Relaxed structures from a DFT study of an O vacancy near the interface of amorphous Al2O3 on amorphous SiO2

They can include metastable forms and reference structures, such as a clean host or a free molecule. Learned potentials proposed many of the starting structures, and made any amorphous part.

A periodic cell (Al104O295Si70, charge +2), relaxed in HSE06:
469
Lattice="11 11 0 -11 11 0 0 0 24.3453" pbc="T T T"
Al 2.315 8.394 0.039
Al 2.1 19.876 0.022
Al -5.681 12.093 0.111
Al 2.463 13.832 0.103
Al 2.448 2.949 0.155
O 2.851 6.362 0.224
Si 7.069 7.408 0.24
O 0.953 2.07 0.343
Si -3.967 7.515 0.349
O 4.11 8.77 0.277
O -7.077 8.908 0.312
O 0.965 12.925 0.334
O 4.093 13.155 0.416
Si -2.154 16.148 0.419
O 3.021 17.092 0.406
Si -2.188 5.272 0.471
O -6.963 13.235 0.543
O 2.254 10.314 0.608
Al -5.04 15.827 0.618
Al 5.938 15.895 0.64
O -8.862 10.568 0.681
Al 0.745 11.221 0.829
Al -0.521 2.939 0.852
Al -10.53 11.417 0.87
Al -0.497 13.819 0.904
O -1.333 1.444 1.237
O -3.413 4.44 1.211
O 6.014 6.554 1.187
Al -1.17 7.839 1.235
O 8.053 8.29 1.227
O -3.392 15.371 1.196
Al -1.185 18.776 1.168
O -5.014 6.612 1.267
O -2.943 8.379 1.314
O -1.516 12.523 1.328
Al 3.764 10.076 1.505
Al -7.332 10.242 1.56
O 5.133 11.185 1.591
O -1.463 17.051 1.614
O 1.763 19.097 1.604
O -1.52 6.124 1.712
O 1.807 8.001 1.698
O -5.903 11.265 1.727
O 2.563 3.742 1.796
O 2.568 14.453 1.805
Al 2.334 6.327 1.962
Al 2.388 17.465 1.955
Al 4.17 13.883 2.1
O 5.371 15.111 2.102
O -5.601 15.157 2.138
Al -6.894 14.019 2.211
O -0.182 3.6 2.442
Al 8.536 12.262 2.543
O -0.084 14.576 2.46
O -0.5 8.592 2.63
O -10.542 10.908 2.605
O 0.624 10.949 2.623
O -0.548 19.535 2.561
O 7.527 10.826 2.676
Al -2.537 12.312 2.651
Al 7.397 9.08 2.799
Al 1.167 20.266 2.843
Al 5.394 6.78 2.924
Al -3.588 9.131 2.906
Al 1.258 9.222 2.887
O -3.551 10.888 2.869
Al -3.952 4.128 3.035
Al -0.773 5.194 3.048
O 1.117 5.569 2.978
Al -5.603 6.846 3.005
O 5.802 8.447 2.964
O 7.071 13.26 2.98
Al -3.892 15.171 3.032
Al -0.681 16.198 2.955
O 1.241 16.546 2.951
O -5.183 8.507 3.07
O -8.009 9.946 3.144
O 3.071 9.857 3.099
Al 5.928 11.841 3.064
Al 1.438 3.738 3.23
O 3.65 6.436 3.213
O -3.949 13.324 3.175
Al 1.555 14.724 3.208
Al -5.136 11.91 3.259
O 3.646 17.559 3.275
O 4.344 12.901 3.544
O -6.647 13.017 3.635
O -2.252 15.435 3.712
O -2.345 4.417 3.768
O 1.579 2.038 3.916
Al 0.238 0.929 4.008
O -4.794 5.601 4.02
Al 0.208 11.911 4.039
O 9.51 12.399 4.022
O -4.633 16.678 3.977
O 8.354 8.416 4.101
O -1.514 12.42 4.131
O -2.61 8.405 4.154
O 1.401 13.186 4.24
O -0.841 17.3 4.299
Al -0.847 19.035 4.304
O -0.909 6.291 4.39
Al -0.795 8.014 4.353
O 5.569 10.775 4.425
O 2.721 4.087 4.456
O 1.015 8.538 4.527
O 2.858 15.052 4.495
O 0.895 19.661 4.493
Al 3.875 10.247 4.586
Al -7.209 10.32 4.65
O -5.526 10.897 4.699
Al 3.037 5.758 4.827
Al 3.051 16.775 4.798
Al 3.172 13.256 4.967
Al -7.913 13.351 4.982
Al -1.866 16.201 5.338
Al -1.663 2.445 5.446
O -0.185 3.371 5.405
Al -1.944 5.219 5.435
O 0.169 10.847 5.496
O -10.836 10.935 5.523
O 2.902 11.456 5.462
O -7.501 8.84 5.585
O 3.63 8.792 5.58
O -8.088 11.541 5.586
Al -2.273 12.991 5.607
O 4.436 5.687 5.84
Al 7.913 8.244 5.825
Al -4.804 17.028 5.805
Al -4.908 5.896 5.858
Al -3.157 8.159 5.85
Al 6.541 11.068 5.879
O 1.844 17.626 5.905
Al 1.814 19.375 5.925
Al 1.953 8.294 5.961
O -3.114 6.361 6.101
O -4.969 7.744 6.148
O -3.043 10.007 6.14
O 7.929 10.062 6.106
O -2.441 14.643 6.13
O 4.209 16.788 6.113
O -2.991 17.398 6.079
O -2.646 3.679 6.184
O 2.051 6.574 6.186
O -1.125 8.357 6.204
Al -4.499 10.992 6.172
O -4.007 12.694 6.246
O -1.217 19.339 6.194
O 6.151 7.888 6.293
O 6.528 12.696 6.347
Al -1.292 10.273 6.508
Al 9.631 10.495 6.484
Al -9.454 11.147 6.612
Al 1.565 11.122 6.555
O -0.623 16.436 6.615
O 3.896 13.504 6.699
O -7.448 13.91 6.676
O -0.726 5.542 6.776
Al -6.317 8.58 6.844
O 9.423 12.297 6.775
Al 4.81 8.861 6.884
O 5.207 10.588 6.92
O -1.524 12.13 6.877
O 5.921 15.415 6.87
Al -0.019 3.985 7.013
O -4.872 15.579 7.004
Al 1.001 16.683 7.126
Al -3.805 14.252 7.15
Al 4.114 15.282 7.225
Al 4.352 4.498 7.267
O 1.785 9.511 7.324
O -5.463 10.077 7.261
Al 7.092 14.178 7.309
O -9.354 9.502 7.355
O 2.022 15.313 7.47
O 1.591 4.234 7.596
Al 5.003 12.29 7.615
Al -1.328 17.844 7.564
O 1.212 1.448 7.706
Al -1.033 7.022 7.675
O 1.157 12.36 7.707
Al 1.907 5.923 7.974
Al 2.462 2.774 8.219
O -0.851 10.35 8.241
O 9.896 10.498 8.227
Al -0.58 1.351 8.364
O -0.797 3.176 8.415
O 3.636 5.78 8.38
O 0.613 7.14 8.449
O -2.345 8.171 8.383
Al -0.553 12.166 8.386
Al 1.282 14.018 8.396
O 0.363 17.807 8.381
O -7.019 8.672 8.48
O 4.118 8.83 8.508
O -0.543 14.032 8.535
O -2.344 19.058 8.541
O 6.105 13.273 8.626
O -2.252 16.585 8.695
O -3.535 14.181 8.907
O -6.681 14.492 8.949
O -3.424 4.067 8.959
Al -8.58 9.351 9.013
Al 2.435 9.357 9.001
Al -5.299 9.552 8.998
O 4.302 15.341 9.002
O -1.746 5.978 9.055
Al -2.133 9.685 9.234
Al 8.64 9.713 9.209
O 6.906 10.196 9.279
O -3.714 10.419 9.296
O 4.717 11.482 9.336
Al -1.852 14.959 9.302
Al -1.761 4.255 9.436
Al -3.137 7.016 9.451
Al -3.193 17.848 9.477
O -4.736 7.877 9.611
Al 5.495 9.178 9.66
Al 5.969 14.866 9.72
O 6.226 7.592 9.777
O -5.976 10.997 9.782
Al -5.103 14.48 9.803
O 1.873 2.737 9.909
O 1.71 5.432 9.975
O -8.599 10.835 9.96
O 2.287 10.814 9.97
Al 6.47 12.016 10.037
O 1.821 13.714 10.023
O -0.175 0.994 10.147
Al 3.767 5.147 10.129
Al 0.747 17.751 10.123
O -0.255 11.924 10.235
O 8.249 12.3 10.231
Al 0.69 6.887 10.264
O 2.029 8.148 10.304
O 1.862 16.374 10.29
O 1.878 19.148 10.262
O -5.338 16.053 10.458
Al 3.797 16.233 10.49
Al -4.375 11.541 10.611
O -5.301 5.302 10.754
O 9.228 9.957 10.818
Al 3.943 11.033 10.85
Al -9.445 12.248 10.803
O -1.598 9.779 10.861
Al 1.454 12.181 10.871
O -1.241 15.056 10.921
O -0.944 4.193 11.019
Si 9.458 11.53 10.992
O 4.086 6.67 11.128
O 4.183 9.224 11.097
O -2.763 12.117 11.064
O -5.055 13.298 11.101
O 5.962 13.643 11.055
O 4.024 17.917 11.1
O -0.618 18.114 11.112
Al 1.356 4.015 11.212
O -3.126 6.887 11.183
Al -7.04 10.782 11.158
O -3.122 17.492 11.178
Al 5.968 6.616 11.332
Al -5.079 7.008 11.276
O -0.556 7.43 11.29
Si -1.412 11.3 11.295
Al 1.546 14.901 11.416
Si 3.188 7.95 11.477
O 5.719 11.139 11.539
O 3.217 4.098 11.628
Si 2.88 18.943 11.619
O 3.36 15.038 11.822
O -7.451 9.312 11.937
O -5.27 10.861 12.025
O 2.97 11.831 12.068
O -7.962 11.988 12.062
Si -1.829 17.911 12.14
O 0.87 2.36 12.189
Si -1.866 7.236 12.198
O -3.204 3.964 12.288
O 0.921 13.285 12.261
O -3.435 14.938 12.298
O 1.043 5.336 12.403
Si -1.841 15.168 12.422
Si -1.672 4.414 12.491
O 9.702 11.969 12.516
Si 6.512 14.064 12.544
Si -4.596 13.907 12.606
O 0.938 15.832 12.749
O 6.065 7.588 12.772
O 2.394 7.654 12.841
O -4.969 7.842 12.803
O -0.778 11.484 12.768
O 2.014 18.255 12.764
O -1.667 5.896 13.075
Si 6.121 11.241 13.135
O -1.635 16.619 13.079
O -2.339 19.105 13.086
Si 3.636 4.01 13.22
O -2.408 8.355 13.227
O -5.764 14.82 13.24
Si -0.346 2.039 13.269
O 6.866 12.669 13.302
Si -0.229 12.896 13.37
O -1.334 14.034 13.418
O 5.424 14.908 13.41
Si 3.812 14.966 13.41
Si 1.809 6.217 13.497
O -1.026 3.449 13.582
O 6.96 9.983 13.616
Si -4.984 11.236 13.578
O -4.204 12.669 13.556
Si 1.686 16.911 13.642
Si 7.155 8.361 13.675
Si 3.29 11.993 13.687
Si -7.833 12.124 13.704
Si -3.924 8.453 13.854
O 4.718 11.305 13.933
O 3.123 5.351 13.967
O 3.274 13.568 14.038
O -7.981 13.713 13.984
O 3.118 16.235 14.136
O -4.164 10.039 14.223
O -6.425 11.542 14.227
O -8.925 11.199 14.42
O 2.224 11.15 14.528
O -0.08 1.449 14.729
O 0.81 6.598 14.688
O 0.733 17.419 14.809
O 0.213 12.684 14.887
O 7.058 7.888 15.206
O -4.015 7.704 15.275
Si -10.03 11.558 15.548
Si 1.126 11.592 15.641
Si 0.071 6.562 16.124
O 0.287 10.344 16.148
Si 0.006 17.48 16.23
O 0.319 21.257 16.188
O -1.099 5.453 16.331
O -0.616 7.993 16.431
O -1.167 16.378 16.417
O -0.664 18.932 16.481
O -9.335 12.419 16.691
Si 6.897 7.875 16.808
Si -4.122 7.792 16.878
O 1.866 12.273 16.87
O 1.222 6.28 17.203
O 5.428 7.331 17.204
O -5.554 7.205 17.344
Si -0.282 9.329 17.263
O -3.89 9.365 17.328
O 7.142 9.427 17.307
O 1.164 17.229 17.309
Si -0.288 20.266 17.305
O -3.19 17.702 17.445
O -3.134 6.678 17.495
O -2.852 12.155 17.571
O 8.23 12.167 17.569
O 1.707 3.758 17.714
Si -2.062 5.496 17.651
O 1.662 14.688 17.733
Si -2.167 16.485 17.697
O -2.692 3.984 17.843
O 3.24 8.337 17.922
O -2.829 14.989 17.89
O -7.764 8.226 17.973
O -1.532 9.969 18.032
Si 1.832 2.205 18.064
O 9.489 9.955 18.08
Si -3.02 10.558 18.062
Si 8.017 10.589 18.075
Si 1.908 5.264 18.23
O 3.472 5.689 18.22
Si 1.861 13.169 18.19
Si 4.256 7.117 18.262
Si 1.864 16.184 18.293
O 3.43 16.599 18.318
Si -6.759 7.015 18.366
O 0.75 9 18.444
Si -2.987 13.499 18.541
Si 8.076 13.519 18.52
O 0.727 19.877 18.48
O -7.71 12.908 18.7
O -1.173 6.033 18.899
O 3.296 13 18.912
Si -8.776 8.912 19.017
Si 2.238 8.985 19.002
O -1.282 17.02 18.953
O 6.576 13.308 19.139
O 0.754 1.653 19.165
O -8.378 10.441 19.22
O -4.458 13.27 19.211
O 2.677 10.48 19.331
O 0.763 12.602 19.266
O -3.678 10.753 19.54
O 7.32 10.802 19.535
O 1.183 5.331 19.688
O 1.097 16.217 19.726
O -1.912 2.437 19.808
O 4.746 7.227 19.822
Si -7.658 11.737 19.816
O -1.922 13.435 19.787
O -6.286 7.153 19.926
Si 3.356 11.779 19.972
O -6.153 11.37 20.121
Si -4.656 11.923 20.108
Si 6.372 12.002 20.097
Si -0.292 5.764 20.227
O 4.879 11.444 20.226
Si -0.358 16.722 20.248
O 2.348 8.059 20.326
O 2.352 19.069 20.39
Si 0.848 1.381 20.776
Si 0.82 12.357 20.886
O -1.219 4.707 21.014
Si 3.688 7.489 21.025
Si -7.328 7.489 21.127
O -8.559 12.218 21.1
O -1.288 15.696 21.067
Si -1.354 3.14 21.166
O 2.413 12.208 21.249
Si -1.423 14.123 21.177
O -0.073 6.874 21.349
O -0.055 17.848 21.331
O 0.04 0.117 21.358
O 0.147 2.629 21.509
O 0.031 11.096 21.498
O -4.398 12.281 21.636
O 6.672 12.438 21.6
O 0.064 13.606 21.566
O 3.398 6.203 21.943
O 4.303 8.634 21.979
O -6.683 8.672 22.025
O 3.356 17.238 22.075
O -1.129 19.985 22.073
O -1.162 8.974 22.177
O -2.326 2.829 22.417
O -2.47 13.834 22.371
Si 10.1 10.5 22.532
Si -0.066 7.856 22.613
Si -0.054 18.87 22.552
Si -0.94 10.487 22.655
O 8.684 11.237 22.695
O -2.342 11.258 22.794
Si -3.318 12.529 22.786
Si 7.76 12.547 22.759
O 1.438 8.352 22.932
O 1.437 19.407 22.893
O 2.512 15.018 23.247
O 2.446 4.107 23.267
Si 3.405 5.383 23.326
Si 5.019 9.167 23.281
O 5.127 10.735 23.26
Si -6.082 9.252 23.365
O -6.024 10.829 23.368
Si 3.463 16.307 23.391
O 6.413 8.362 23.511
O -6.081 15.894 23.645
O 5.02 15.858 23.579
O -4.677 8.507 23.692
O -3.073 17.2 23.888
O -3.112 6.333 23.955
O -0.586 18.347 23.987
O -0.236 21.427 24.004
O -0.585 7.32 24.06
O -0.328 10.395 24.144
O 6.947 12.721 24.146
O -4.145 12.791 24.154
O -1.118 4.261 24.262
Al 5.384 12.025 24.338
O -1.07 15.13 24.259

A periodic cell (Al104O295Si70, charge +1, net moment 1 μB), relaxed in HSE06:
469
Lattice="11 11 0 -11 11 0 0 0 24.3453" pbc="T T T"
Al 1.915 9.146 0.001
Al -5.608 12.073 0.04
Al 2.46 2.87 0.062
Al 5.41 12.059 0.1
Al 2.496 13.839 0.087
O 0.913 2.041 0.229
O 3.84 8.993 0.237
Si -3.955 7.52 0.299
Si 7 7.486 0.252
O -7.063 8.948 0.257
O 0.922 13.048 0.257
O 3.028 17.119 0.339
Si -2.204 5.269 0.431
O 3.049 6.098 0.373
O -6.905 13.196 0.426
Si -2.233 16.226 0.382
O 4.143 13.225 0.452
O -8.833 10.627 0.639
Al -5.12 15.882 0.597
Al 5.906 15.904 0.62
Al -0.521 2.93 0.812
O 2.252 10.771 0.784
Al -0.509 13.917 0.842
Al -10.535 11.415 0.861
Al 0.547 11.471 1.036
O -3.456 15.425 1.14
Al -1.197 18.819 1.143
O -1.337 1.442 1.247
O -3.436 4.448 1.162
O -5.016 6.633 1.21
O 5.968 6.596 1.192
Al -1.158 7.818 1.224
O 8.035 8.363 1.202
O -2.926 8.382 1.265
O -1.248 12.408 1.38
Al -7.311 10.269 1.526
O 1.755 8.218 1.558
Al 3.727 10.205 1.601
O -1.539 17.099 1.592
O 1.79 19.158 1.556
O 2.55 3.526 1.733
O -1.541 6.123 1.672
O -5.855 11.269 1.672
O 5.134 11.263 1.722
O 2.546 14.466 1.776
Al 2.336 6.542 1.869
Al 2.373 17.505 1.878
Al -6.876 13.929 2.118
O -5.64 15.124 2.084
O 5.359 15.164 2.107
Al 4.154 13.933 2.153
O -0.151 3.603 2.397
O -0.158 14.622 2.416
O -0.51 8.58 2.619
O -10.506 10.917 2.596
Al -2.446 12.285 2.642
Al 8.522 12.292 2.565
O -0.524 19.536 2.55
O 1.155 5.611 2.8
Al 7.398 9.132 2.807
O -3.487 10.88 2.798
O 7.498 10.876 2.764
O 0.547 10.958 2.756
O 1.164 16.605 2.788
Al 1.193 20.271 2.84
Al -5.609 6.861 2.949
Al 5.347 6.867 2.912
O 5.79 8.527 2.938
Al -3.564 9.125 2.862
Al 1.226 9.277 2.925
Al -0.721 16.248 2.913
Al -3.918 4.175 3
Al -0.718 5.215 2.966
O -5.163 8.518 3.031
O -3.892 13.315 3.038
O 7.076 13.314 3.031
Al -3.935 15.181 2.964
Al 1.49 3.758 3.122
O -7.969 9.976 3.12
Al 1.498 14.789 3.142
O 3.594 6.609 3.215
O 3.043 9.924 3.191
Al -5.079 11.912 3.2
Al 5.921 11.9 3.247
O 3.627 17.604 3.204
O -6.61 13.005 3.596
O 4.347 13.002 3.635
O -2.29 4.458 3.687
O -2.317 15.477 3.687
O 1.599 2.072 3.901
O -4.69 5.668 3.939
O -4.711 16.676 3.894
Al 0.266 0.959 3.994
O 9.534 12.403 4.013
O -2.588 8.421 4.12
O 8.37 8.409 4.064
Al 0.224 11.959 4.16
O -1.512 12.418 4.158
O 1.424 13.22 4.161
O -0.808 6.277 4.347
Al -0.794 8.005 4.343
O -0.819 17.296 4.294
Al -0.824 19.032 4.296
O 2.722 4.148 4.38
O 2.773 15.171 4.361
O 0.978 8.556 4.529
O 0.957 19.602 4.473
Al -7.157 10.357 4.625
Al 3.851 10.353 4.683
O -5.453 10.913 4.658
O 5.544 10.879 4.676
Al 3.007 5.822 4.768
Al 3.057 16.836 4.759
Al -7.904 13.396 4.937
Al 3.094 13.429 5.001
Al -1.879 5.201 5.348
Al -1.898 16.244 5.292
Al -1.647 2.377 5.478
O -0.168 3.283 5.457
O -10.787 10.931 5.487
O -7.433 8.87 5.567
O 3.556 8.869 5.622
O 0.245 10.865 5.576
O -8.04 11.574 5.563
O 2.957 11.595 5.588
Al -2.176 13.028 5.664
Al -4.825 16.989 5.707
O 4.376 5.749 5.825
Al -4.797 5.987 5.769
Al -3.093 8.214 5.819
Al 7.882 8.239 5.778
O 4.395 16.789 5.841
Al 1.877 19.371 5.919
O -3.013 6.404 6.005
Al 1.882 8.36 5.987
O -3.026 17.396 5.995
O -2.662 3.679 6.071
O 6.095 7.764 6.132
O -2.974 10.04 6.134
O 7.968 10.053 6.096
Al -4.431 11.022 6.137
O 1.966 17.627 6.059
O 1.995 6.624 6.15
O -4.878 7.797 6.188
O -1.141 8.341 6.226
Al 6.503 11.058 6.222
O -3.939 12.715 6.249
O -2.439 14.684 6.183
O -1.187 19.328 6.157
Al 9.677 10.443 6.459
Al -1.232 10.29 6.583
Al -9.412 11.171 6.582
Al 1.628 11.163 6.648
O 6.551 12.701 6.581
O -7.479 13.976 6.629
O -0.678 16.433 6.645
O -0.709 5.48 6.733
O 3.461 14.045 6.679
Al -6.259 8.635 6.846
O 9.446 12.231 6.792
Al 4.733 8.57 6.881
O -1.44 12.123 6.911
O -4.919 15.561 6.894
Al -0.026 3.928 7.045
Al -0.198 14.796 7.039
O 6.064 15.628 7.019
Al 4.32 4.549 7.239
O -5.395 10.133 7.238
Al 7.072 14.202 7.159
Al -3.843 14.266 7.174
O -9.297 9.523 7.321
O 5.613 10.023 7.271
Al 4.305 15.59 7.269
O 1.721 9.52 7.386
Al -1.203 17.869 7.572
O 1.267 1.466 7.704
O 1.556 4.238 7.671
Al -1.177 6.887 7.661
O 1.399 15.189 7.666
Al 1.737 16.901 7.727
O 1.288 12.432 7.785
Al 1.846 5.949 7.861
Al 2.522 2.809 8.235
O 10.131 10.462 8.187
Al -0.496 1.31 8.347
O 3.554 5.84 8.349
O -0.809 10.385 8.317
Al 2.463 13.85 8.272
O 3.417 16.84 8.305
O -0.877 3.109 8.387
O 0.419 17.918 8.428
O 0.466 6.952 8.483
O -2.238 8.109 8.543
O 4.019 8.743 8.523
O -6.973 8.806 8.476
Al -0.446 12.246 8.461
O -0.929 14.035 8.486
O -2.224 19.081 8.514
O -2.299 5.687 8.739
O -2.309 16.639 8.726
O -3.697 14.277 8.947
O -6.72 14.544 8.902
Al -8.559 9.393 8.988
Al 2.462 9.391 9.046
Al -5.272 9.634 8.986
Al 5.728 9.589 9.01
O 7.331 14.31 8.953
O 4.219 14.623 8.973
Al 8.953 9.679 9.233
Al -2.04 4.04 9.343
Al -2.054 9.669 9.327
O -3.657 10.39 9.337
O 7.339 10.355 9.339
Al -3.281 6.981 9.394
Al -2.051 15.016 9.419
Al -3.237 17.972 9.417
O -4.787 7.927 9.587
O 6.238 7.889 9.623
O -5.917 11.14 9.715
O 5.075 11.089 9.736
Al 5.799 14.645 9.84
O 1.942 2.733 9.928
O -8.556 10.872 9.931
Al -5.225 14.615 9.863
O 2.455 10.861 10.001
O 1.907 13.731 9.975
Al 3.656 16.32 10.107
O -0.157 1.024 10.17
Al 3.704 5.367 10.153
O 1.769 5.46 10.172
O 1.717 16.431 10.216
Al 0.664 17.86 10.208
O 1.877 19.205 10.246
Al 0.687 6.882 10.264
O 1.911 8.21 10.318
O -0.139 11.982 10.271
O -5.408 16.266 10.391
O 5.583 16.297 10.352
Al 6.68 11.623 10.527
Al -4.315 11.632 10.55
O 9.546 9.858 10.835
Al -9.412 12.24 10.799
O -1.228 4.159 10.878
O -1.524 9.864 10.946
O -2.692 12.234 10.932
Al 1.612 12.238 10.869
O 8.305 12.21 10.906
O -1.256 15.155 10.949
O -3.242 6.728 11.119
O 4.017 6.881 11.132
Al -6.975 10.829 11.088
Al 4.046 10.829 11.137
O -5.069 13.396 11.138
O 5.914 13.399 11.106
O -3.218 17.703 11.146
O 3.973 17.866 11.057
Al -5.178 6.963 11.173
Al 5.873 6.957 11.23
O -0.7 7.258 11.165
Si 9.663 11.405 11.2
O -0.697 18.23 11.161
Al 1.525 3.952 11.27
Si -1.354 11.411 11.285
Al 1.51 14.954 11.32
Si 2.942 7.988 11.639
Si 2.908 18.974 11.569
O 3.336 4.148 11.671
O 3.321 15.15 11.693
O -7.331 9.312 11.813
O 3.695 9.325 11.901
O -5.2 10.9 11.947
O 5.817 10.919 11.961
O -7.924 11.966 12.05
Si -1.967 7.062 12.127
O 3.105 11.986 12.093
O 0.943 2.368 12.173
O -3.411 3.973 12.216
O 0.946 13.355 12.24
Si -1.943 18.066 12.153
O -3.408 14.965 12.315
Si -1.832 4.284 12.373
Si -1.83 15.291 12.456
O 0.919 4.955 12.591
Si -4.562 13.937 12.644
Si 6.436 13.958 12.599
O -5.033 7.77 12.718
O 10.197 11.623 12.707
O 0.905 15.93 12.659
O 1.982 18.365 12.719
O 1.999 7.367 12.768
O 6.025 7.752 12.792
O -0.847 11.645 12.796
O -1.741 5.745 13.027
O -2.461 8.224 13.126
O -1.738 16.764 13.08
O -2.424 19.244 13.142
Si -0.209 2.012 13.301
Si 3.704 4.011 13.275
O 5.319 14.871 13.327
Si 3.716 15.04 13.286
O -1.27 3.192 13.387
Si -0.204 13.021 13.373
O -5.697 14.839 13.353
Si -4.93 11.209 13.514
Si 6.104 11.247 13.521
O -4.155 12.649 13.535
O 6.866 12.692 13.512
O -1.251 14.213 13.473
Si 1.656 5.974 13.565
Si 1.657 16.995 13.568
Si -7.778 12.09 13.685
Si 3.256 12.12 13.728
Si -3.967 8.368 13.754
Si 7.083 8.403 13.811
O 3.086 5.3 14.031
O -7.902 13.675 13.979
O 3.132 13.705 14.022
O 3.097 16.337 14.035
O -4.151 9.963 14.123
O 6.898 10.008 14.129
O -6.372 11.48 14.181
O 4.669 11.512 14.209
O -8.893 11.198 14.416
O 2.146 11.217 14.457
O 0.175 1.772 14.84
O 0.719 6.4 14.78
O 0.721 17.467 14.771
O 0.195 12.762 14.905
O -4.052 7.596 15.166
O 7.019 7.722 15.275
Si 1.066 11.6 15.602
Si -9.932 11.652 15.576
O 0.205 10.338 16.062
O 0.218 21.422 16.133
Si 0.024 6.484 16.214
Si 0.043 17.51 16.216
O -1.147 5.383 16.413
O -1.173 16.449 16.401
O -0.616 7.949 16.46
O -0.526 18.992 16.524
Si -4.139 7.748 16.763
O -9.105 12.324 16.767
Si 6.871 7.81 16.878
O 1.827 12.181 16.876
O -3.881 9.34 17.101
Si -0.31 9.334 17.221
O 1.163 6.222 17.31
O -5.568 7.189 17.262
O 5.411 7.265 17.309
O 7.132 9.375 17.344
O 1.201 17.163 17.268
Si -0.232 20.38 17.283
O -3.164 6.67 17.462
O -2.886 12.15 17.537
O -3.185 17.681 17.549
O 8.204 12.129 17.58
Si -2.143 5.456 17.694
O 1.717 14.619 17.724
Si -2.131 16.482 17.716
O 1.682 3.685 17.815
O -2.79 3.954 17.863
O -7.789 8.159 17.888
O 3.203 8.296 17.943
Si -3.086 10.522 17.918
O -2.78 14.971 17.904
O -1.584 9.957 17.976
Si 1.902 2.135 18.144
O 9.497 9.932 18.087
Si 8.018 10.545 18.092
Si 1.919 13.099 18.176
Si 1.861 5.204 18.327
O 3.419 5.653 18.325
Si -6.754 6.98 18.299
Si 4.211 7.083 18.344
Si 1.913 16.128 18.252
O 3.478 16.543 18.26
O 0.742 9.09 18.406
O 0.866 20.188 18.435
Si -2.907 13.471 18.548
Si 8.053 13.48 18.535
O 3.378 12.905 18.843
O -7.669 12.95 18.881
O -1.202 17.005 18.947
O -1.29 5.972 18.974
Si -8.653 8.97 18.969
Si 2.208 8.973 19.013
O 0.804 1.455 19.155
O -7.951 10.384 19.228
O 6.573 13.255 19.181
O -3.909 10.606 19.309
O 0.857 12.568 19.305
O 2.706 10.435 19.408
O -4.279 13.235 19.405
O 7.375 10.761 19.576
O -1.737 13.389 19.689
O 1.173 16.186 19.699
O -1.896 2.432 19.795
O 1.093 5.269 19.761
O -6.289 7.154 19.858
O 4.682 7.245 19.899
Si -7.563 11.749 19.962
Si 3.431 11.743 19.97
Si 6.419 11.95 20.144
Si -4.533 11.82 20.175
Si -0.276 16.691 20.233
Si -0.38 5.717 20.284
O 2.264 8.024 20.326
O 4.937 11.373 20.254
O 2.364 19.091 20.33
O -6.082 11.655 20.501
Si 0.827 1.297 20.785
Si 0.947 12.348 20.92
O -1.198 15.648 21.032
O -1.279 4.666 21.119
Si -7.323 7.489 21.071
Si 3.61 7.535 21.094
Si -1.355 14.078 21.113
Si -1.315 3.08 21.172
O -8.616 12.037 21.179
O -0.173 6.895 21.34
O 2.545 12.272 21.251
O 0.02 17.8 21.337
O -0.099 0.155 21.431
O 0.235 2.661 21.386
O 0.289 11.025 21.575
O -3.852 11.698 21.612
O 6.733 12.421 21.631
O 0.092 13.53 21.598
O 3.356 6.267 22.032
O -6.659 8.66 21.971
O 4.21 8.76 21.961
O 3.355 17.231 22.006
O -1.11 19.919 22.07
O -2.509 13.816 22.211
O -1.143 9.044 22.268
O -2.16 2.611 22.463
Si -0.067 7.851 22.608
Si 10.042 10.421 22.596
Si -0.009 18.83 22.552
Si -0.67 10.486 22.759
O 8.582 11.047 22.826
Si -3.096 12.438 22.8
Si 7.787 12.445 22.825
O 1.434 8.395 22.883
O 1.467 19.42 22.858
O 2.52 4.037 23.182
O -1.846 11.488 23.16
O 2.545 15.013 23.209
Si 3.459 5.331 23.345
Si -6.062 9.259 23.308
Si 4.864 9.267 23.313
O -5.979 10.833 23.287
O 5.104 10.828 23.31
Si 3.474 16.317 23.337
O -5.985 15.854 23.506
O 5.037 15.889 23.527
O 6.232 8.426 23.593
O -4.656 8.518 23.641
O -3.094 6.346 23.904
O -3.115 17.315 23.865
O -0.533 18.32 23.997
O -0.556 7.309 24.052
O -4.038 12.705 24.079
O -0.249 21.34 24.054
O -1.137 4.255 24.232
O 0.073 10.222 24.22
O 6.985 12.716 24.198
O -1.197 15.159 24.204
Al -8.893 8.94 24.328
